Relaxed structures: P63/mcm Ti5Si3(10-11) on Pnma Co2Si(101)

1 cell of Ti5Si3(10-11) on 2 of Co2Si(101), with [1-210] along [010]; the film is strained by +3.1% and −1.6% in the plane and −0.3% along its normal. The learned potential PET-MAD placed the film on the substrate, for up to three pairs of terminations. DFT then relaxed up to 6 Å on each side of the interface, with the rest of the substrate held and the rest of the film rigid, and the same atoms of each slab alone.

The interface (48 Co, 42 Si and 30 Ti atoms), relaxed in r2SCAN+rVV10:
120
Lattice="-7.3186 0 0 -3.6593 -8.4718 0 0 0 35.84" pbc="T T F"
Co -10.063 -6.991 6.657
Co -6.404 -6.991 6.657
Si -8.233 -3.062 6.854
Si -4.574 -3.062 6.854
Co -8.232 -8.365 7.033
Co -4.573 -8.365 7.033
Co -6.404 -1.773 6.975
Co -2.745 -1.773 6.975
Co -6.404 -4.387 7.215
Co -2.745 -4.387 7.215
Si -8.233 -5.903 7.38
Si -4.574 -5.903 7.38
Si -10.062 -8.459 8.389
Si -6.403 -8.459 8.389
Co -4.574 -1.631 8.702
Co -0.915 -1.631 8.702
Co -6.404 -6.109 8.936
Co -2.744 -6.109 8.936
Co -8.234 -4.275 8.99
Co -4.575 -4.275 8.99
Si -6.404 -2.946 9.131
Si -2.744 -2.946 9.131
Co -8.233 -7.759 9.518
Co -4.574 -7.759 9.518
Co -6.404 -1.005 10.389
Co -2.745 -1.005 10.389
Si -8.233 -5.805 10.7
Si -4.574 -5.805 10.7
Co -6.404 -4.488 10.834
Co -2.745 -4.488 10.834
Co -8.234 -2.671 10.892
Co -4.575 -2.671 10.892
Co -10.062 -7.103 11.181
Co -6.403 -7.103 11.181
Si -4.574 -0.37 11.524
Si -0.915 -0.37 11.524
Si -6.398 -2.66 12.256
Si -2.751 -2.651 12.251
Co -8.236 -4.385 12.6
Co -4.569 -4.396 12.588
Co -8.233 -6.99 12.914
Co -4.574 -7.028 12.935
Co -6.399 -0.381 12.92
Co -2.753 -0.372 12.927
Si -6.4 -5.687 13.099
Si -2.748 -5.683 13.097
Co -0.919 -2.026 13.416
Co -4.573 -2.062 13.471
Co -2.757 -3.687 14.247
Co -6.354 -3.708 14.278
Si -4.569 -0.073 14.563
Si -0.949 -0.085 14.659
Co -10.072 -7.26 14.794
Co -6.402 -7.216 14.8
Co -4.546 -5.387 14.802
Co -8.26 -5.311 14.842
Co -6.487 -1.397 15.173
Co -2.776 -1.363 15.223
Si -8.118 -2.983 15.463
Si -4.585 -2.991 15.581
Si -6.423 -5.312 16.056
Si -2.721 -5.56 16.207
Co -8.205 -7.077 16.521
Co -4.67 -7.079 16.666
Co -2.535 -3.354 16.699
Co -4.758 -1.016 16.778
Si -10.174 -8.305 16.921
Co -1.013 -1.228 17.115
Si -6.486 -8.413 17.223
Co -4.595 -4.659 17.172
Co -6.407 -3.025 17.257
Co -8.125 -4.966 17.533
Ti -3.778 -2.232 18.266
Ti -6.111 -6.179 18.452
Si -1.328 -2.938 18.611
Ti -2.901 -5.092 18.74
Ti -8.427 -7.604 18.99
Si -3.863 -7.516 18.98
Ti -6.51 -1.598 19.146
Si -5.198 -3.966 19.432
Ti -2.018 -0.498 19.986
Ti -7.562 -4.6 20.211
Si -4.372 -1.103 20.641
Ti -2.935 -3.392 20.739
Si -9.516 -5.936 21.079
Ti -4.852 -5.919 21.101
Ti -6.621 -0.005 21.285
Si -7.983 -2.245 21.411
Ti -7.528 -7.242 21.99
Ti -5.636 -2.96 22
Si -5.171 -8.001 22.557
Ti -2.921 -1.767 22.694
Ti -8.358 -4.27 23.029
Si -3.716 -4.308 23.033
Ti -10.276 -6.861 23.348
Si -5.176 -0.631 23.408
Ti -5.67 -5.626 24.013
Ti -7.532 -1.353 24.034
Si -8.037 -6.336 24.578
Ti -2.925 -0.11 24.657
Ti -4.841 -2.697 24.977
Si -2.174 -2.655 25.015
Si -4.373 -7.461 25.438
Ti -2.965 -5.201 25.35
Ti -9.327 -8.188 25.996
Ti -7.55 -3.994 26.002
Ti -6.611 -6.914 26.661
Si -5.197 -4.657 26.669
Si -3.69 -1.054 26.922
Ti -1.058 -0.97 27.037
Ti -2.882 -3.562 27.347
Si -8.855 -5.883 27.401
Ti -5.696 -2.277 27.839
Ti -3.937 -6.55 27.952
Si -8.014 -3.008 28.516
Ti -8.485 -8.032 28.732
Ti -6.742 -5.246 28.789
Si -5.949 -7.837 28.989
Si -4.499 -4.183 29.142
Ti -3.023 -1.853 29.273

The strained slab of P63/mcm Ti5Si3(10-11) alone (18 Si and 30 Ti atoms), relaxed in r2SCAN+rVV10:
48
Lattice="-7.3186 0 0 -3.6593 -8.4718 0 0 0 24" pbc="T T F"
Ti -3.827 -1.95 6.508
Ti -5.905 -6.367 6.712
Ti -2.846 -5.072 6.878
Si -1.49 -2.802 6.862
Si -3.688 -7.545 7.173
Ti -8.414 -7.556 7.442
Si -5.167 -3.961 7.512
Ti -6.539 -1.698 7.451
Ti -2.009 -0.436 8.188
Ti -7.551 -4.626 8.32
Ti -2.989 -3.416 8.905
Si -4.375 -1.126 8.87
Si -9.524 -5.934 9.24
Ti -4.86 -5.919 9.264
Ti -6.614 -0.023 9.542
Si -8.028 -2.273 9.61
Ti -7.549 -7.246 10.229
Ti -5.669 -2.986 10.211
Si -5.183 -8.002 10.767
Ti -2.937 -1.781 10.913
Ti -8.386 -4.291 11.222
Si -3.733 -4.309 11.233
Ti -2.969 -6.852 11.556
Si -5.189 -0.644 11.643
Ti -5.685 -5.629 12.227
Ti -7.547 -1.356 12.248
Si -8.052 -6.339 12.793
Ti -2.94 -0.113 12.871
Ti -4.856 -2.7 13.191
Si -2.188 -2.658 13.229
Ti -2.979 -5.204 13.564
Si -4.388 -7.464 13.652
Ti -9.341 -8.191 14.21
Ti -7.565 -3.997 14.216
Ti -6.625 -6.917 14.875
Si -5.212 -4.66 14.883
Si -3.705 -1.057 15.136
Ti -1.073 -0.973 15.251
Si -8.869 -5.886 15.615
Ti -2.896 -3.565 15.561
Ti -5.711 -2.28 16.053
Ti -3.951 -6.553 16.166
Si -8.029 -3.011 16.73
Ti -8.499 -8.035 16.946
Ti -6.757 -5.249 17.003
Si -5.963 -7.84 17.204
Si -4.514 -4.186 17.356
Ti -3.038 -1.857 17.487

The interface (48 Co, 42 Si and 30 Ti atoms), relaxed in r2SCAN+rVV10:
120
Lattice="-7.3186 0 0 -3.6593 -8.4718 0 0 0 36" pbc="T T F"
Si -6.404 -5.659 6.537
Si -2.745 -5.659 6.537
Co -8.233 -7.325 6.827
Co -4.574 -7.325 6.827
Co -6.399 -3.372 7.146
Co -2.74 -3.372 7.146
Co -4.574 -1.54 7.131
Co -0.915 -1.54 7.131
Si -6.403 -0.246 7.15
Si -2.744 -0.246 7.15
Co -8.234 -5.068 7.636
Co -4.575 -5.068 7.636
Co -10.062 -6.789 8.493
Co -6.403 -6.789 8.493
Si -8.232 -3.08 8.763
Si -4.572 -3.08 8.763
Co -6.404 -1.735 8.939
Co -2.745 -1.735 8.939
Co -8.232 -8.431 8.953
Co -4.573 -8.431 8.953
Co -6.402 -4.376 9.264
Co -2.743 -4.376 9.264
Si -8.232 -6.122 9.644
Si -4.573 -6.122 9.644
Si -10.062 -8.399 10.36
Si -6.403 -8.399 10.36
Co -4.574 -1.666 10.68
Co -0.914 -1.666 10.68
Co -6.404 -6.106 10.998
Co -2.745 -6.106 10.998
Co -8.232 -4.28 11.012
Co -4.573 -4.28 11.012
Si -6.403 -2.961 11.171
Si -2.744 -2.961 11.171
Co -8.233 -7.791 11.521
Co -4.574 -7.791 11.521
Co -6.406 -0.996 12.384
Co -2.742 -0.993 12.382
Si -8.233 -5.808 12.704
Si -4.573 -5.807 12.705
Co -6.396 -4.475 12.881
Co -2.745 -4.48 12.887
Co -8.217 -2.661 12.905
Co -4.577 -2.669 12.902
Co -10.061 -7.11 13.21
Co -6.407 -7.098 13.218
Si -4.576 -0.376 13.55
Si -0.918 -0.382 13.565
Si -2.716 -2.639 14.25
Si -6.412 -2.686 14.314
Co -8.211 -4.442 14.612
Co -4.574 -4.438 14.645
Co -8.254 -6.989 14.892
Co -4.543 -6.968 14.882
Co -6.402 -0.384 14.948
Co -2.753 -0.332 14.956
Si -6.386 -5.809 15.328
Si -2.737 -5.723 15.334
Co -4.544 -2.093 15.422
Co -0.92 -2.091 15.527
Co -6.425 -3.753 16.302
Co -2.689 -3.688 16.275
Si -0.993 -0.042 16.411
Si -4.547 -0.093 16.457
Co -8.194 -5.444 16.843
Co -4.537 -5.456 16.926
Co -10.151 -7.365 17.013
Co -6.354 -1.445 17.2
Co -6.436 -7.297 17.306
Co -2.804 -1.383 17.312
Si -4.551 -3.192 17.393
Si -8.22 -3.175 17.598
Ti -2.585 -5.114 18.361
Ti -0.749 -0.854 18.737
Ti -8.787 -8.133 18.857
Si -7.446 -5.892 18.936
Ti -5.196 -4.779 19.343
Ti -3.204 -2.263 19.401
Si -5.916 -2.123 19.392
Si -3.759 -6.998 19.665
Ti -6.165 -7.705 20.325
Ti -7.907 -3.544 20.341
Si -2.976 -4.307 20.889
Ti -8.852 -6.568 20.994
Si -4.439 -0.657 21.21
Ti -7.101 -0.512 21.366
Ti -5.202 -3.192 21.614
Si -6.586 -5.411 21.659
Ti -4.241 -6.114 22.294
Ti -2.45 -1.904 22.269
Si -7.401 -2.624 22.85
Ti -8.815 -4.893 22.953
Si -9.61 -7.416 23.318
Ti -6.937 -7.431 23.261
Ti -5.17 -1.49 23.596
Si -3.744 -3.761 23.699
Ti -6.102 -4.484 24.301
Ti -0.581 -0.285 24.28
Si -2.948 -0.995 24.846
Ti -1.495 -3.241 24.924
Ti -3.411 -5.828 25.244
Si -8.062 -5.786 25.282
Ti -8.853 -8.332 25.618
Si -6.603 -2.12 25.705
Ti -6.12 -7.125 26.27
Ti -4.237 -2.847 26.264
Si -3.767 -7.788 26.937
Ti -1.521 -1.573 26.929
Si -2.26 -4.185 27.189
Ti -6.946 -4.1 27.305
Ti -8.77 -6.692 27.614
Si -3.765 -0.542 27.668
Ti -4.266 -5.408 28.107
Ti -6.166 -1.209 28.22
Si -6.584 -6.139 28.783
Ti -3.396 -2.691 28.999
Ti -5.312 -8.377 29.056
Si -8.178 -2.496 29.257
Si -10.388 -7.314 29.409
Ti -8.912 -4.984 29.541

The interface (48 Co, 42 Si and 30 Ti atoms), relaxed in r2SCAN+rVV10:
120
Lattice="-7.3186 0 0 -3.6593 -8.4718 0 0 0 36" pbc="T T F"
Co -10.063 -6.991 6.545
Co -6.404 -6.991 6.545
Si -8.233 -3.062 6.742
Si -4.574 -3.062 6.742
Co -8.232 -8.365 6.921
Co -4.573 -8.365 6.921
Co -6.404 -1.773 6.863
Co -2.745 -1.773 6.863
Co -6.404 -4.387 7.103
Co -2.745 -4.387 7.103
Si -8.233 -5.903 7.268
Si -4.574 -5.903 7.268
Si -10.062 -8.459 8.277
Si -6.403 -8.459 8.277
Co -4.574 -1.631 8.59
Co -0.915 -1.631 8.59
Co -6.404 -6.109 8.825
Co -2.744 -6.109 8.825
Co -8.234 -4.275 8.878
Co -4.575 -4.275 8.878
Si -6.404 -2.946 9.019
Si -2.744 -2.946 9.019
Co -8.233 -7.759 9.406
Co -4.574 -7.759 9.406
Co -6.404 -1.005 10.277
Co -2.745 -1.005 10.277
Si -8.233 -5.805 10.588
Si -4.574 -5.805 10.588
Co -6.404 -4.488 10.722
Co -2.745 -4.488 10.722
Co -8.234 -2.671 10.78
Co -4.575 -2.671 10.78
Co -10.062 -7.103 11.069
Co -6.403 -7.103 11.069
Si -4.574 -0.37 11.412
Si -0.915 -0.37 11.412
Si -6.402 -2.658 12.146
Si -2.747 -2.659 12.145
Co -8.239 -4.387 12.488
Co -4.565 -4.399 12.483
Co -8.235 -6.985 12.795
Co -4.57 -7.02 12.821
Co -6.402 -0.377 12.811
Co -2.748 -0.366 12.796
Si -6.397 -5.689 12.982
Si -2.749 -5.681 13.009
Co -4.57 -2.051 13.346
Co -0.922 -2.032 13.322
Co -6.387 -3.705 14.127
Co -2.742 -3.701 14.158
Si -4.572 -0.059 14.43
Si -0.916 -0.059 14.56
Co -10.062 -7.24 14.689
Co -6.39 -7.216 14.69
Co -4.628 -5.381 14.717
Co -8.167 -5.341 14.727
Co -2.726 -1.321 15.031
Co -6.481 -1.427 15.054
Si -4.63 -3.054 15.404
Si -8.129 -3.033 15.401
Si -2.744 -5.402 15.984
Si -6.414 -5.634 16.294
Co -8.257 -7.072 16.414
Co -4.544 -7.056 16.576
Co -2.655 -3.145 16.594
Co -4.612 -1.074 16.58
Si -10.091 -8.398 16.808
Si -6.43 -8.268 17.047
Co -1.015 -1.162 16.955
Co -4.642 -4.595 17.086
Co -8.213 -4.786 17.24
Co -6.4 -2.949 17.171
Ti -3.76 -2.066 18.267
Ti -2.836 -5.03 18.536
Si -1.32 -2.83 18.465
Ti -8.323 -7.463 18.831
Si -3.775 -7.455 18.796
Ti -6.458 -1.562 19.018
Si -5.148 -3.956 19.25
Ti -1.962 -0.397 19.845
Ti -7.503 -4.623 19.853
Si -4.336 -0.964 20.545
Ti -2.893 -3.328 20.569
Si -9.446 -5.859 20.884
Ti -4.798 -5.894 20.894
Ti -10.276 -8.407 21.116
Si -7.935 -2.238 21.192
Ti -5.578 -2.93 21.755
Ti -7.49 -7.167 21.854
Si -5.136 -7.918 22.42
Ti -2.84 -1.716 22.521
Si -3.673 -4.261 22.837
Ti -8.3 -4.229 22.837
Ti -10.218 -6.809 23.158
Si -5.124 -0.6 23.216
Ti -5.621 -5.578 23.835
Ti -7.483 -1.305 23.856
Si -7.981 -6.296 24.39
Ti -2.877 -0.077 24.504
Ti -4.783 -2.631 24.825
Si -2.114 -2.611 24.822
Ti -2.906 -5.152 25.138
Si -4.317 -7.422 25.273
Ti -9.266 -8.126 25.841
Ti -7.487 -3.928 25.807
Si -5.146 -4.645 26.429
Ti -6.562 -6.875 26.484
Si -3.64 -0.964 26.827
Ti -0.999 -0.981 26.874
Ti -2.894 -3.483 27.108
Si -8.787 -5.756 27.191
Ti -5.618 -2.282 27.691
Ti -3.839 -6.481 27.807
Si -7.989 -3.061 28.427
Ti -8.454 -7.792 28.621
Ti -6.605 -5.285 28.618
Si -5.868 -7.858 28.786
Ti -2.942 -1.872 29.15
Si -4.357 -4.071 29.162
Ti -9.351 -4.957 29.546

The strained slab of P63/mcm Ti5Si3(10-11) alone (18 Si and 30 Ti atoms), relaxed in r2SCAN+rVV10:
48
Lattice="-7.3186 0 0 -3.6593 -8.4718 0 0 0 25.6" pbc="T T F"
Ti -3.745 -1.901 7.078
Ti -2.864 -4.963 7.44
Si -1.399 -2.775 7.439
Si -3.536 -7.433 7.815
Ti -8.283 -7.534 8.003
Ti -6.494 -1.575 8.001
Si -5.112 -3.78 8.208
Ti -1.934 -0.375 8.81
Ti -7.482 -4.564 8.907
Si -4.316 -1.105 9.431
Ti -2.881 -3.366 9.495
Si -9.457 -5.913 9.755
Ti -4.793 -5.873 9.752
Ti -10.208 -8.448 10.128
Si -7.958 -2.224 10.174
Ti -7.499 -7.211 10.798
Ti -5.616 -2.929 10.817
Si -5.128 -7.912 11.355
Ti -2.867 -1.724 11.483
Si -3.677 -4.262 11.793
Ti -8.325 -4.241 11.784
Ti -10.215 -6.795 12.111
Si -5.121 -0.587 12.228
Ti -5.621 -5.576 12.795
Ti -7.483 -1.303 12.816
Si -7.981 -6.295 13.35
Ti -2.878 -0.075 13.464
Ti -4.783 -2.629 13.785
Si -2.114 -2.609 13.782
Ti -2.906 -5.15 14.097
Si -4.317 -7.42 14.233
Ti -9.266 -8.124 14.801
Ti -7.487 -3.926 14.767
Ti -6.562 -6.873 15.443
Si -5.146 -4.643 15.389
Si -3.64 -0.963 15.787
Ti -0.999 -0.979 15.834
Ti -2.894 -3.482 16.068
Si -8.787 -5.754 16.151
Ti -5.618 -2.28 16.651
Ti -3.839 -6.479 16.767
Si -7.989 -3.059 17.387
Ti -8.454 -7.79 17.58
Ti -6.605 -5.283 17.578
Si -5.868 -7.856 17.746
Si -4.357 -4.069 18.122
Ti -2.942 -1.87 18.11
Ti -9.351 -4.955 18.506
